Relaxed structures: P63/mmc Zr2InN(10-10) on I-42d CuInS2(101)

2 cells of Zr2InN(10-10) on 3 of CuInS2(101), with [1-210] along [11-1]; the film is strained by +3.2% and +1.3% in the plane and −1.1% along its normal. The learned potential PET-MAD placed the film on the substrate, for up to three pairs of terminations. DFT then relaxed up to 6 Å on each side of the interface, with the rest of the substrate held and the rest of the film rigid, and the same atoms of each slab alone.

The interface (30 Cu, 50 In, 20 N, 60 S and 40 Zr atoms), relaxed in r2SCAN+rVV10:
200
Lattice="-2.7485 6.1944 0 -13.7427 -6.1944 0 0 0 53.76" pbc="T T F"
S -12.278 -4.136 7.447
S -9.529 2.058 7.447
S -4.032 2.058 7.447
Cu -13.749 -5.532 8.084
Cu -11 0.662 8.084
Cu -5.503 0.662 8.084
Cu -13.433 -2.775 8.735
Cu -7.936 -2.775 8.735
Cu -5.187 3.42 8.735
S -12.501 -0.626 8.914
S -7.004 -0.626 8.914
S -1.507 -0.626 8.914
In -11.098 -4.754 9.495
In -8.35 1.441 9.495
In -2.853 1.441 9.495
S -15.016 -2.957 10.279
S -9.519 -2.957 10.279
S -6.77 3.237 10.279
In -10.993 -1.04 10.863
In -5.496 -1.04 10.863
In -2.747 5.154 10.863
S -12.349 -5.336 11.602
S -9.6 0.859 11.602
S -4.103 0.859 11.602
Cu -13.73 -3.565 12.085
Cu -8.233 -3.566 12.085
Cu -5.484 2.629 12.085
S -12.528 -1.709 12.697
S -7.031 -1.709 12.697
S -4.282 4.486 12.697
Cu -13.743 0.145 13.313
Cu -8.246 0.145 13.313
Cu -2.749 0.145 13.313
S -9.62 -4.267 13.785
S -6.871 1.927 13.785
S -1.374 1.927 13.785
In -10.994 -2.343 14.544
In -5.497 -2.343 14.544
In -2.749 3.852 14.544
S -14.957 -0.489 15.16
S -9.46 -0.489 15.16
S -3.963 -0.489 15.16
In -13.743 -4.83 15.776
In -10.994 1.364 15.776
In -5.497 1.364 15.776
S -12.368 -2.906 16.535
S -6.871 -2.906 16.535
S -4.123 3.289 16.535
Cu -13.743 -1.123 17.007
Cu -8.246 -1.123 17.007
Cu -2.748 -1.123 17.007
S -12.528 0.73 17.623
S -7.031 0.73 17.623
S -1.534 0.73 17.623
Cu -10.994 -3.611 18.239
Cu -8.246 2.584 18.239
Cu -2.749 2.584 18.239
S -15.117 -1.828 18.712
S -9.62 -1.828 18.712
S -4.123 -1.828 18.712
In -13.743 -6.098 19.471
In -10.994 0.097 19.471
In -5.497 0.096 19.471
S -12.209 -4.244 20.086
S -9.46 1.95 20.086
S -3.963 1.95 20.086
In -13.743 -2.391 20.702
In -8.246 -2.391 20.702
In -5.497 3.803 20.702
S -12.368 -0.467 21.461
S -6.871 -0.467 21.461
S -1.374 -0.467 21.461
Cu -10.994 -4.878 21.934
Cu -8.246 1.316 21.934
Cu -2.749 1.316 21.934
S -9.78 -3.025 22.549
S -7.031 3.17 22.549
S -1.534 3.17 22.549
Cu -10.994 -1.171 23.165
Cu -5.497 -1.171 23.165
Cu -2.749 5.023 23.165
S -15.117 0.611 23.638
S -9.62 0.611 23.638
S -4.123 0.611 23.638
In -13.743 -3.659 24.397
In -8.246 -3.659 24.397
In -5.497 2.536 24.397
S -12.209 -1.805 25.013
S -6.712 -1.805 25.013
S -3.963 4.389 25.013
In -13.743 0.048 25.628
In -8.246 0.048 25.628
In -2.749 0.048 25.628
S -6.857 1.961 26.384
S -1.421 1.968 26.385
S -12.214 1.859 26.503
Cu -10.868 -2.53 26.751
Cu -5.363 -2.339 26.825
Cu -2.839 3.675 26.9
S -15.419 -0.595 27.33
S -9.682 -0.686 27.455
S -4.271 -0.455 27.585
Cu -13.85 -4.994 28.166
S -12.513 -3.111 28.241
Cu -10.64 1.275 28.219
Cu -5.639 1.35 28.291
S -4.202 3.106 28.648
S -9.224 3.036 28.67
In -13.53 -1.011 28.997
In -7.885 -1.228 29.089
In -2.686 -1.093 29.421
In -10.996 -4.495 29.652
S -6.885 0.728 30.194
S -1.186 0.787 30.2
S -9.442 -2.647 30.497
S -10.739 0.445 30.491
S -15.499 -1.892 30.561
In -4.627 1.978 31.055
In -8.66 2.472 31.236
S -6.203 4.092 31.612
In -13.551 -1.031 32.071
In -12.364 -4.026 32.178
Zr -10.604 -1.33 32.327
Zr -1.718 2.433 32.316
Zr -3.024 5.665 32.331
Zr -11.884 1.751 32.354
N -2.037 0.494 33.363
N -3.341 3.674 33.377
N -8.857 -2.44 33.455
N -10.221 0.539 33.484
Zr -5.21 4.675 34.106
Zr -3.795 1.578 34.202
Zr -9.811 2.606 34.236
Zr -8.455 -0.497 34.322
In -14.377 0.502 34.499
In -13.03 -2.511 34.639
In -5.448 -0.974 35.07
In -6.811 2.08 35.051
Zr -10.071 -3.091 35.189
Zr -0.855 1.042 35.211
Zr -2.244 4.151 35.196
Zr -11.421 0.063 35.261
N -9.554 -0.992 36.126
N -10.919 2.126 36.125
N -2.728 2.072 36.099
N -4.116 5.164 36.09
Zr -7.742 -2.048 37.099
Zr -3.16 0.019 37.064
Zr -9.111 1.076 37.107
Zr -4.54 3.129 37.06
In -12.332 -4.131 37.209
In -13.72 -0.996 37.234
Zr -10.732 -1.52 37.99
In -6.148 0.535 37.962
Zr -12.106 1.577 37.99
Zr -1.568 2.597 37.995
In -7.522 3.632 37.962
Zr -2.942 5.694 37.995
N -8.905 -2.56 38.93
N -10.279 0.537 38.93
N -2.029 0.534 38.937
N -3.403 3.632 38.937
In -13.023 -2.552 39.917
Zr -8.443 -0.496 39.872
In -14.397 0.545 39.917
Zr -3.859 1.577 39.878
Zr -9.817 2.601 39.872
Zr -5.233 4.674 39.878
In -5.465 -1.006 40.717
In -6.839 2.091 40.717
Zr -10.061 -3.074 40.793
Zr -11.435 0.023 40.793
Zr -0.865 1.055 40.8
Zr -2.239 4.152 40.8
N -9.621 -1.02 41.727
N -10.996 2.077 41.727
N -2.685 2.099 41.733
N -4.059 5.196 41.733
Zr -7.73 -2.032 42.611
Zr -3.193 0.013 42.62
Zr -9.104 1.066 42.611
Zr -4.568 3.111 42.62
In -12.34 -4.101 42.921
In -13.714 -1.004 42.921
In -6.148 0.538 43.515
In -7.522 3.635 43.515
Zr -10.652 -1.478 43.615
Zr -12.027 1.619 43.615
Zr -1.651 2.559 43.624
Zr -3.025 5.656 43.624
N -8.868 -2.534 44.589
N -2.061 0.52 44.6
N -10.243 0.563 44.589
N -3.435 3.617 44.6
Zr -8.415 -0.478 45.295
Zr -3.89 1.557 45.305
Zr -9.789 2.619 45.295
Zr -5.264 4.654 45.305
In -5.467 -1.013 46.318
In -6.841 2.084 46.318

The strained slab of P63/mmc Zr2InN(10-10) alone (20 In, 20 N and 40 Zr atoms), relaxed in r2SCAN+rVV10:
80
Lattice="-2.7485 6.1944 0 -13.7427 -6.1944 0 0 0 28" pbc="T T F"
In -12.314 -4.095 6.681
In -13.689 -0.998 6.681
Zr -10.737 -1.526 7.628
Zr -12.111 1.571 7.628
Zr -1.523 2.628 7.631
Zr -2.897 5.725 7.631
N -8.885 -2.553 8.332
N -10.259 0.544 8.332
N -2 0.558 8.335
N -3.374 3.655 8.335
Zr -8.504 -0.527 9.321
Zr -3.754 1.629 9.324
Zr -9.879 2.57 9.321
Zr -5.129 4.726 9.324
In -13.001 -2.546 9.438
In -14.375 0.551 9.438
In -5.442 -0.997 10.102
In -6.817 2.1 10.102
Zr -10.048 -3.072 10.298
Zr -11.422 0.025 10.298
Zr -0.837 1.077 10.301
Zr -2.211 4.174 10.301
N -9.541 -0.988 11.205
N -10.915 2.11 11.205
N -2.718 2.089 11.209
N -4.092 5.186 11.209
In -12.314 -4.094 12.192
Zr -7.729 -2.031 12.152
In -13.688 -0.997 12.192
Zr -3.156 0.036 12.155
Zr -9.103 1.066 12.152
Zr -4.53 3.133 12.155
In -6.127 0.548 13.033
In -7.502 3.645 13.033
Zr -10.711 -1.507 13.061
Zr -12.086 1.59 13.061
Zr -1.547 2.61 13.066
Zr -2.921 5.707 13.066
N -8.884 -2.547 14.001
N -10.258 0.55 14.001
N -2.008 0.547 14.008
N -3.382 3.644 14.008
Zr -8.422 -0.483 14.943
Zr -3.838 1.589 14.949
Zr -9.796 2.614 14.943
Zr -5.212 4.686 14.949
In -13.002 -2.54 14.988
In -14.376 0.558 14.988
In -5.444 -0.993 15.788
In -6.818 2.104 15.788
Zr -10.04 -3.062 15.864
Zr -11.415 0.035 15.864
Zr -0.844 1.068 15.871
Zr -2.219 4.165 15.871
N -9.601 -1.008 16.798
N -10.975 2.09 16.798
N -2.664 2.111 16.805
N -4.038 5.208 16.805
Zr -7.709 -2.019 17.682
Zr -3.172 0.026 17.691
Zr -9.083 1.078 17.682
Zr -4.547 3.123 17.691
In -12.319 -4.088 17.992
In -13.693 -0.991 17.992
In -6.127 0.55 18.586
In -7.501 3.648 18.586
Zr -10.632 -1.465 18.686
Zr -12.006 1.632 18.686
Zr -1.63 2.571 18.695
Zr -3.004 5.668 18.695
N -8.847 -2.521 19.66
N -2.04 0.532 19.671
N -10.222 0.576 19.66
N -3.414 3.629 19.671
Zr -8.394 -0.465 20.366
Zr -3.869 1.569 20.376
Zr -9.768 2.632 20.366
Zr -5.244 4.667 20.376
In -5.446 -1.001 21.389
In -6.82 2.096 21.389

The interface (30 Cu, 50 In, 20 N, 60 S and 40 Zr atoms), relaxed in r2SCAN+rVV10:
200
Lattice="-2.7485 6.1944 0 -13.7427 -6.1944 0 0 0 53.76" pbc="T T F"
S -12.39 -0.529 7.344
S -6.893 -0.529 7.344
S -1.396 -0.528 7.344
S -14.881 -2.906 8.545
S -9.383 -2.906 8.545
S -6.635 3.288 8.545
In -13.353 1.217 8.628
In -7.856 1.217 8.628
In -2.358 1.217 8.628
In -10.977 -1.175 9.209
In -5.48 -1.175 9.209
In -2.731 5.019 9.209
S -12.477 -5.368 10.126
S -9.729 0.827 10.126
S -4.232 0.827 10.126
Cu -13.845 -3.522 10.484
Cu -8.348 -3.522 10.484
Cu -5.6 2.672 10.484
S -12.506 -1.733 11.128
S -7.009 -1.733 11.128
S -4.26 4.461 11.128
Cu -13.725 0.115 11.73
Cu -8.227 0.115 11.73
Cu -2.73 0.115 11.73
S -9.634 -4.272 12.24
S -6.885 1.922 12.24
S -1.388 1.922 12.24
In -10.994 -2.343 12.988
In -5.497 -2.343 12.988
In -2.749 3.852 12.988
S -14.957 -0.489 13.604
S -9.46 -0.489 13.604
S -3.963 -0.489 13.604
In -13.743 -4.83 14.22
In -10.994 1.364 14.22
In -5.497 1.364 14.22
S -12.368 -2.906 14.978
S -6.871 -2.906 14.978
S -4.123 3.289 14.978
Cu -13.743 -1.123 15.451
Cu -8.246 -1.123 15.451
Cu -2.748 -1.123 15.451
S -12.528 0.73 16.067
S -7.031 0.73 16.067
S -1.534 0.73 16.067
Cu -10.994 -3.611 16.683
Cu -8.246 2.584 16.683
Cu -2.749 2.584 16.683
S -15.117 -1.828 17.155
S -9.62 -1.828 17.155
S -4.123 -1.828 17.155
In -13.743 -6.098 17.914
In -10.994 0.097 17.914
In -5.497 0.096 17.914
S -12.209 -4.244 18.53
S -9.46 1.95 18.53
S -3.963 1.95 18.53
In -13.743 -2.391 19.146
In -8.246 -2.391 19.146
In -5.497 3.803 19.146
S -12.368 -0.467 19.905
S -6.871 -0.467 19.905
S -1.374 -0.467 19.905
Cu -10.994 -4.878 20.377
Cu -8.246 1.316 20.377
Cu -2.749 1.316 20.377
S -9.78 -3.025 20.993
S -7.031 3.17 20.993
S -1.534 3.17 20.993
Cu -10.994 -1.171 21.609
Cu -5.497 -1.171 21.609
Cu -2.749 5.023 21.609
S -15.117 0.611 22.082
S -9.62 0.611 22.082
S -4.123 0.611 22.082
In -13.743 -3.659 22.841
In -8.246 -3.659 22.841
In -5.497 2.536 22.841
S -12.209 -1.805 23.456
S -6.712 -1.805 23.456
S -3.963 4.389 23.456
In -13.743 0.048 24.072
In -8.246 0.048 24.072
In -2.749 0.048 24.072
S -9.62 -4.222 24.831
S -6.871 1.973 24.831
S -1.374 1.973 24.831
Cu -10.994 -2.439 25.304
Cu -5.497 -2.439 25.304
Cu -2.749 3.755 25.304
S -15.277 -0.586 25.919
S -9.78 -0.586 25.919
S -4.282 -0.586 25.919
Cu -10.929 1.302 26.48
Cu -5.395 1.347 26.504
Cu -13.784 -4.974 26.556
S -12.455 -3.14 26.939
S -9.547 3.022 27.008
S -4.014 3.074 27.051
In -5.417 4.947 27.71
In -13.92 -1.371 27.8
In -8.202 -1.228 27.834
S -6.518 0.622 28.35
S -12.47 0.701 28.261
S -1.472 0.834 28.292
In -10.693 -3.121 28.688
In -8.122 2.506 29.006
In -3.36 2.293 29.502
Cu -13.588 -5.828 29.689
S -6.545 4.319 29.877
S -15.321 -1.565 29.99
Cu -9.177 -1.82 30.195
Cu -13.741 0.064 30.233
S -9.287 0.514 30.209
Cu -11.423 0.949 30.23
Cu -5.671 -0.258 30.344
S -12.925 -3.83 30.508
S -6.965 -2.205 30.543
Cu -5.509 2.677 30.979
In -10.988 -2.647 31.981
S -5.475 0.914 32.276
Zr -14.172 -2.325 32.375
In -12.465 0.283 32.445
Zr -8.005 -3.225 32.54
Zr -12.712 -5.347 32.567
Zr -9.423 -0.105 32.6
N -14.551 -4.316 33.413
N -15.93 -1.201 33.376
N -8.981 1.936 33.45
N -7.7 -1.214 33.533
Zr -7.149 0.892 34.199
Zr -5.866 -2.251 34.336
Zr -1.144 -0.138 34.344
Zr -2.533 2.989 34.313
In -10.423 -4.159 34.62
In -11.712 -1.292 34.729
Zr -14.663 -0.659 35.25
In -4.151 0.326 35.224
In -5.585 3.546 35.17
Zr -13.37 -3.768 35.308
Zr -10.205 1.367 35.324
Zr -8.779 -1.69 35.371
N -13.811 -5.846 36.206
N -15.215 -2.738 36.192
N -6.9 -2.716 36.206
N -8.271 0.398 36.201
Zr -6.47 -0.642 37.149
Zr -7.847 2.417 37.143
Zr -1.901 1.395 37.182
Zr -3.261 4.499 37.166
In -12.444 0.374 37.267
In -11.06 -2.757 37.363
In -3.494 -1.187 38.05
In -4.869 1.91 38.05
Zr -12.656 -5.32 38.082
Zr -8.078 -3.242 38.078
Zr -14.031 -2.222 38.082
Zr -9.453 -0.145 38.078
N -14.492 -4.285 39.025
N -15.867 -1.188 39.025
N -7.625 -1.185 39.017
N -8.999 1.912 39.017
In -10.369 -4.274 40.004
Zr -5.789 -2.218 39.959
In -11.743 -1.177 40.004
Zr -1.205 -0.145 39.965
Zr -7.163 0.879 39.959
Zr -2.579 2.952 39.965
In -4.185 0.369 40.804
In -5.559 3.466 40.804
Zr -13.328 -3.764 40.887
Zr -8.782 -1.699 40.881
Zr -14.703 -0.667 40.887
Zr -10.156 1.398 40.881
N -13.774 -5.818 41.821
N -15.148 -2.721 41.821
N -6.968 -2.743 41.814
N -8.342 0.355 41.814
Zr -6.451 -0.657 42.698
Zr -1.914 1.388 42.707
Zr -7.825 2.44 42.698
Zr -3.288 4.485 42.707
In -11.06 -2.726 43.009
In -12.435 0.371 43.009
In -3.494 -1.184 43.602
In -4.868 1.913 43.602
Zr -12.74 -5.358 43.711
Zr -7.999 -3.2 43.702
Zr -14.114 -2.261 43.711
Zr -9.373 -0.103 43.702
N -14.524 -4.3 44.687
N -15.899 -1.203 44.687
N -7.589 -1.159 44.676
N -8.963 1.938 44.676
Zr -5.761 -2.2 45.382
Zr -1.236 -0.166 45.392
Zr -7.135 0.897 45.382
Zr -2.611 2.932 45.392
In -4.187 0.362 46.405
In -5.561 3.459 46.405
